Relaxed crystal structures

Si64O (R-3m), no spin, relaxed in r2SCAN:
{"group": "R-3m", "cell": {"a": 15.389, "c": 19.072}, "sites": [["O", "3a", 0, 0, 0], ["Si", "6c", 0, 0, 0.0843], ["Si", "6c", 0, 0, 0.5621], ["Si", "18h", 0.8333, 0.1667, 0.2289], ["Si", "18h", 0.166, 0.834, 0.3947], ["Si", "18h", 0.0843, 0.9157, 0.2336], ["Si", "18h", 0.9162, 0.0838, 0.3969], ["Si", "18h", 0.0852, 0.9148, 0.1113], ["Si", "18h", 0.0838, 0.9162, 0.7272], ["Si", "36i", 0.9152, 0.3335, 0.3959], ["Si", "36i", 0.7488, -0.0002, 0.5623]]}

Si64C (Cmm2), no spin, relaxed in r2SCAN:
{"group": "Cmm2", "cell": {"a": 15.289, "b": 15.393, "c": 11.044}, "sites": [["C", "2a", 0, 0, 0.0982], ["Si", "2a", 0, 0, 0.9411], ["Si", "2b", 0, 0.5, 0.0015], ["Si", "4c", 0.25, 0.25, -0.0005], ["Si", "4d", 0.2377, 0, 0.004], ["Si", "4e", 0, 0.2483, -0.0001], ["Si", "4d", 0.1132, 0, 0.1461], ["Si", "4d", 0.3701, 0, 0.1242], ["Si", "8f", 0.1253, 0.2491, 0.125], ["Si", "8f", 0.1267, 0.1282, 0.2565], ["Si", "8f", 0.3749, 0.1251, 0.2485], ["Si", "4e", 0, 0.1277, 0.3785], ["Si", "4e", 0, 0.3759, 0.3738], ["Si", "8f", 0.2518, 0.1262, 0.3769], ["Si", "2a", 0, 0, 0.4979], ["Si", "2b", 0, 0.5, 0.5001], ["Si", "4c", 0.25, 0.25, 0.4998], ["Si", "4d", 0.2517, 0, 0.4986], ["Si", "4e", 0, 0.2525, 0.5015], ["Si", "4d", 0.1257, 0, 0.6209], ["Si", "4d", 0.3752, 0, 0.6263], ["Si", "8f", 0.1264, 0.2532, 0.6239], ["Si", "8f", 0.1286, 0.1269, 0.741], ["Si", "8f", 0.3741, 0.1239, 0.7526], ["Si", "4e", 0, 0.1347, 0.8542], ["Si", "4e", 0, 0.3748, 0.8769], ["Si", "8f", 0.2478, 0.1241, 0.8767]]}

Si19Te8 (R3c), relaxed in r2SCANh:
{"group": "R3c", "cell": {"a": 14.819, "c": 18.381}, "sites": [["Si", "6a", 0, 0, 0], ["Si", "18b", 0.0091, 0.2474, 0.3933], ["Si", "18b", 0.0587, 0.4872, 0.7483], ["Si", "18b", 0.0888, 0.1819, 0.4744], ["Si", "18b", 0.1062, 0.5476, 0.3656], ["Si", "18b", 0.1534, 0.4189, 0.3783], ["Si", "18b", 0.1768, 0.4879, 0.9467], ["Te", "6a", 0, 0, 0.1406], ["Te", "6a", 0, 0, 0.3289], ["Te", "18b", 0.0872, 0.4115, 0.5634], ["Te", "18b", 0.2025, 0.4181, 0.747]]}
